Relaxed structures from a DFT study of Si on Ga's site next to a vacancy of In in InGaZnO4 (P2/m); Ga and Zn ordered in rows

They can include metastable forms, forms that only their symmetry keeps from distorting, and reference structures, such as a clean host or a free molecule. Many lattices were held, and may come from another functional. Learned potentials proposed many of the starting structures, and made any amorphous part.

A supercell with the defect (11 Ga, 11 In, 48 O, 1 Si and 12 Zn atoms, charge -2), relaxed in r2SCAN:
83
Lattice="1.6403 4.7527 -8.5799 1.5974 -6.6892 -8.6074 -9.9304 5.6838 -0.0275" pbc="T T T"
O -0.141 -0.154 -16.88
O -4.994 2.787 -16.86
O -1.761 0.849 -15.007
O -6.635 3.773 -14.931
Ga -5.013 2.793 -14.727
Zn -0.073 -0.106 -14.632
O -3.371 -0.13 -12.772
O -5.024 2.779 -12.805
O -6.703 5.679 -12.803
O 1.628 -2.856 -12.683
O -1.656 2.776 -12.73
O -0.018 -0.061 -12.638
In -5.016 0.895 -11.676
In -1.694 0.904 -11.672
In -6.668 3.756 -11.697
In -3.311 3.834 -11.716
In -0.058 -1.986 -11.565
In 1.608 0.934 -11.613
O -3.371 1.847 -10.709
O -5.058 4.691 -10.67
O -1.728 -0.966 -10.563
O -1.66 4.583 -10.613
O -6.662 7.55 -10.642
O 0.111 -3.748 -10.509
O -5.029 -0.97 -10.478
O 1.642 -0.957 -10.488
O -6.631 1.865 -10.508
O -0.049 1.892 -10.493
Zn -3.352 1.941 -8.754
Ga -1.722 4.727 -8.803
Zn -4.965 4.679 -8.729
Zn -6.618 7.54 -8.668
Zn -0.072 -3.861 -8.63
Zn -1.699 -0.95 -8.588
Ga -6.671 1.868 -8.58
Ga -0.053 1.923 -8.558
Ga -8.308 4.725 -8.586
Ga -5.02 -1 -8.547
Ga -3.368 7.534 -8.521
O 1.571 0.924 -8.375
O -3.278 3.825 -8.439
O -3.398 -1.986 -8.322
O -8.254 0.9 -8.262
O -5.008 0.921 -8.309
O -6.682 3.768 -8.332
O -0.131 3.829 -8.28
O 0.021 -1.877 -8.216
O -1.703 1.022 -8.198
O -4.982 6.551 -8.132
O -5.056 -1.011 -6.479
O -6.719 1.878 -6.472
O -0.008 1.906 -6.485
O -0.017 -3.816 -6.352
O -1.637 -0.912 -6.369
O -8.316 4.715 -6.416
O -6.561 7.58 -6.283
O -3.251 2.2 -6.192
O -4.7 4.594 -6.236
O -1.926 4.587 -6.218
Zn -3.339 -1.938 -6.101
Ga -0.017 -1.904 -6.128
Ga -8.301 0.915 -6.149
Zn -4.975 0.98 -6.079
Ga -1.639 1.015 -6.109
Ga -4.94 6.574 -6.087
Zn -6.604 3.78 -6.041
Zn -0.055 3.826 -6.047
Zn -8.296 6.645 -6.008
Si -3.297 3.806 -5.758
O -1.432 0.877 -4.285
O -0.017 -1.94 -4.192
O -5.153 0.846 -4.209
O -6.599 3.839 -4.076
O -3.328 3.939 -4.137
O -8.267 6.651 -4.036
In -1.695 -0.892 -3.151
In -6.57 1.867 -3.095
In -0.075 1.903 -3.007
In -8.285 4.725 -3.046
In -4.95 4.654 -2.905
O -0.026 -0.058 -2.004
O -5.226 2.889 -1.779
Zn -0.011 -0.017 -0.042

A supercell with the defect (11 Ga, 11 In, 48 O, 1 Si and 12 Zn atoms, charge -2), relaxed in HSE06:
83
Lattice="1.6403 4.7527 -8.5799 1.5974 -6.6892 -8.6074 -9.9304 5.6838 -0.0275" pbc="T T T"
O -0.15 -0.156 -16.902
O -4.99 2.792 -16.868
O -1.761 0.849 -15.007
O -6.626 3.779 -14.925
Ga -5.01 2.798 -14.716
Zn -0.074 -0.099 -14.625
O -3.372 -0.121 -12.771
O -5.027 2.779 -12.797
O -6.706 5.676 -12.797
O 1.634 -2.855 -12.676
O -1.657 2.777 -12.719
O -0.02 -0.056 -12.627
In -5.016 0.896 -11.672
In -1.694 0.905 -11.668
In -6.666 3.756 -11.694
In -3.313 3.831 -11.712
In -0.056 -1.984 -11.572
In 1.608 0.933 -11.616
O -3.371 1.844 -10.715
O -5.06 4.69 -10.671
O -6.666 7.55 -10.654
O -1.73 -0.97 -10.575
O -1.661 4.561 -10.61
O 0.126 -3.739 -10.523
O -5.026 -0.969 -10.484
O 1.642 -0.956 -10.497
O -6.628 1.866 -10.513
O -0.047 1.885 -10.495
Zn -3.352 1.939 -8.757
Ga -1.724 4.722 -8.809
Zn -4.968 4.68 -8.726
Zn -6.622 7.543 -8.676
Zn -0.07 -3.86 -8.643
Ga -5.023 -1.002 -8.554
Zn -1.699 -0.952 -8.594
Ga -6.676 1.864 -8.589
Ga -0.054 1.918 -8.564
Ga -8.312 4.72 -8.6
Ga -3.371 7.536 -8.533
O 1.566 0.914 -8.381
O -3.275 3.827 -8.435
O -3.406 -1.986 -8.324
O -8.252 0.903 -8.267
O -5.019 0.916 -8.317
O -6.695 3.76 -8.341
O -0.133 3.821 -8.291
O 0.026 -1.875 -8.22
O -1.697 1.022 -8.198
O -4.979 6.559 -8.133
O -5.062 -1.013 -6.476
O -6.726 1.873 -6.468
O -0.007 1.903 -6.483
O -1.629 -0.912 -6.367
O -8.322 4.711 -6.406
O -0.01 -3.813 -6.345
O -6.554 7.59 -6.277
O -3.244 2.202 -6.178
O -4.698 4.601 -6.23
O -1.921 4.591 -6.21
Zn -3.34 -1.936 -6.096
Ga -0.014 -1.904 -6.122
Ga -8.3 0.916 -6.14
Zn -4.984 0.978 -6.067
Ga -1.627 1.013 -6.102
Ga -4.935 6.588 -6.082
Zn -6.612 3.774 -6.031
Zn -0.048 3.821 -6.042
Zn -8.29 6.642 -6.001
Si -3.294 3.812 -5.76
O -1.418 0.865 -4.286
O -0.021 -1.942 -4.187
O -5.169 0.837 -4.196
O -6.603 3.838 -4.065
O -3.328 3.953 -4.14
O -8.262 6.651 -4.026
In -1.694 -0.895 -3.15
In -6.572 1.867 -3.088
In -0.073 1.902 -3.013
In -8.286 4.725 -3.047
In -4.952 4.659 -2.912
O -0.025 -0.058 -2.016
O -5.241 2.903 -1.782
Zn -0.01 -0.014 -0.05

A supercell with the defect (11 Ga, 11 In, 48 O, 1 Si and 12 Zn atoms, charge -2), relaxed in PBEsol:
83
Lattice="1.6403 4.7527 -8.5799 1.5974 -6.6892 -8.6074 -9.9304 5.6838 -0.0275" pbc="T T T"
O -0.138 -0.15 -16.882
O -4.994 2.788 -16.86
O -1.76 0.853 -15.01
O -6.635 3.773 -14.935
Ga -5.012 2.795 -14.725
Zn -0.073 -0.098 -14.634
O -3.372 -0.121 -12.77
O -5.024 2.779 -12.802
O -6.698 5.676 -12.799
O 1.631 -2.859 -12.686
O -1.657 2.78 -12.727
O -0.017 -0.057 -12.642
In -5.016 0.895 -11.671
In -1.694 0.905 -11.669
In -6.666 3.755 -11.693
In -3.313 3.831 -11.718
In -0.058 -1.987 -11.578
In 1.609 0.933 -11.614
O -3.372 1.851 -10.7
O -5.05 4.688 -10.662
O -1.726 -0.969 -10.567
O -1.674 4.57 -10.591
O -6.659 7.549 -10.641
O 0.098 -3.751 -10.521
O -5.027 -0.971 -10.483
O 1.642 -0.959 -10.492
O -6.633 1.864 -10.508
O -0.048 1.89 -10.494
Ga -1.727 4.719 -8.78
Zn -3.351 1.941 -8.749
Zn -4.965 4.681 -8.723
Zn -6.619 7.543 -8.669
Zn -0.07 -3.858 -8.64
Ga -5.018 -1.002 -8.552
Zn -1.696 -0.949 -8.593
Ga -6.672 1.867 -8.581
Ga -0.052 1.919 -8.559
Ga -8.31 4.723 -8.59
Ga -3.366 7.538 -8.533
O 1.575 0.923 -8.374
O -3.284 3.821 -8.37
O -3.394 -1.982 -8.32
O -8.26 0.902 -8.262
O -5.006 0.922 -8.305
O -6.682 3.769 -8.33
O -0.123 3.825 -8.275
O 0.019 -1.88 -8.218
O -1.703 1.019 -8.199
O -4.982 6.556 -8.139
O -5.054 -1.01 -6.477
O -6.718 1.877 -6.473
O -0.006 1.902 -6.481
O -0.018 -3.816 -6.353
O -1.64 -0.917 -6.374
O -8.318 4.715 -6.418
O -6.566 7.582 -6.29
O -3.252 2.183 -6.193
O -4.721 4.605 -6.245
O -1.903 4.598 -6.235
Zn -3.34 -1.937 -6.099
Ga -0.018 -1.904 -6.124
Ga -8.303 0.915 -6.146
Zn -4.98 0.977 -6.075
Ga -1.635 1.008 -6.099
Ga -4.941 6.584 -6.086
Zn -6.611 3.778 -6.041
Zn -0.046 3.82 -6.046
Zn -8.294 6.641 -6.007
Si -3.295 3.812 -5.797
O -1.436 0.868 -4.276
O -0.018 -1.939 -4.187
O -5.144 0.849 -4.204
O -3.322 3.953 -4.16
O -6.601 3.837 -4.079
O -8.267 6.65 -4.037
In -1.698 -0.896 -3.135
In -6.569 1.867 -3.093
In -0.074 1.902 -3.008
In -8.285 4.724 -3.046
In -4.946 4.657 -2.921
O -0.026 -0.057 -2
O -5.221 2.895 -1.789
Zn -0.009 -0.014 -0.04

A supercell with the defect (11 Ga, 11 In, 48 O, 1 Si and 12 Zn atoms, charge -2), relaxed in RPBE:
83
Lattice="1.6403 4.7527 -8.5799 1.5974 -6.6892 -8.6074 -9.9304 5.6838 -0.0275" pbc="T T T"
O -0.132 -0.149 -16.858
O -4.994 2.789 -16.863
O -1.76 0.856 -14.992
O -6.639 3.774 -14.929
Ga -5.01 2.796 -14.725
Zn -0.069 -0.107 -14.632
O -3.372 -0.138 -12.765
O -5.016 2.785 -12.802
O -6.69 5.68 -12.795
O 1.628 -2.862 -12.684
O -1.657 2.78 -12.725
O -0.014 -0.067 -12.64
In -5.017 0.894 -11.673
In -1.695 0.903 -11.673
In -6.667 3.754 -11.696
In -3.305 3.843 -11.717
In -0.067 -2.002 -11.577
In 1.609 0.933 -11.607
O -3.371 1.857 -10.702
O -5.051 4.688 -10.666
O -1.726 -0.971 -10.568
O -1.665 4.654 -10.621
O -6.649 7.544 -10.638
O 0.02 -3.795 -10.546
O -5.027 -0.977 -10.485
O 1.636 -0.97 -10.49
O -6.645 1.862 -10.512
O -0.053 1.902 -10.497
Ga -1.72 4.736 -8.808
Zn -0.08 -3.861 -8.654
Zn -3.351 1.945 -8.743
Zn -4.959 4.678 -8.724
Zn -6.614 7.539 -8.665
Ga -5.018 -0.999 -8.555
Zn -1.695 -0.952 -8.594
Ga -6.671 1.865 -8.584
Ga -0.055 1.923 -8.563
Ga -8.31 4.722 -8.588
Ga -3.36 7.532 -8.534
O 1.573 0.925 -8.38
O -3.268 3.831 -8.395
O -3.394 -1.987 -8.332
O -8.265 0.909 -8.273
O -5.006 0.921 -8.32
O -6.677 3.769 -8.33
O -0.129 3.832 -8.28
O 0.019 -1.89 -8.227
O -1.702 1.013 -8.208
O -4.977 6.553 -8.137
O -5.052 -1.001 -6.469
O -6.711 1.87 -6.464
O -0.01 1.906 -6.478
O -1.638 -0.916 -6.364
O -8.316 4.713 -6.414
O -0.018 -3.817 -6.337
O -6.563 7.579 -6.283
O -3.259 2.186 -6.223
O -4.709 4.593 -6.245
O -1.92 4.587 -6.217
Zn -3.339 -1.935 -6.099
Ga -0.017 -1.908 -6.119
Ga -8.302 0.918 -6.143
Zn -4.961 0.983 -6.066
Ga -1.643 1.013 -6.098
Ga -4.938 6.576 -6.079
Zn -6.6 3.781 -6.046
Zn -0.058 3.83 -6.048
Zn -8.297 6.644 -6.008
Si -3.3 3.797 -5.779
O -1.486 0.902 -4.27
O -0.019 -1.936 -4.183
O -5.077 0.887 -4.184
O -6.599 3.84 -4.081
O -3.333 3.886 -4.145
O -8.277 6.654 -4.038
In -1.703 -0.884 -3.144
In -6.556 1.865 -3.102
In -0.09 1.902 -3.003
In -8.285 4.724 -3.046
In -4.942 4.639 -2.909
O -0.029 -0.059 -1.999
O -5.169 2.855 -1.798
Zn -0.012 -0.014 -0.038
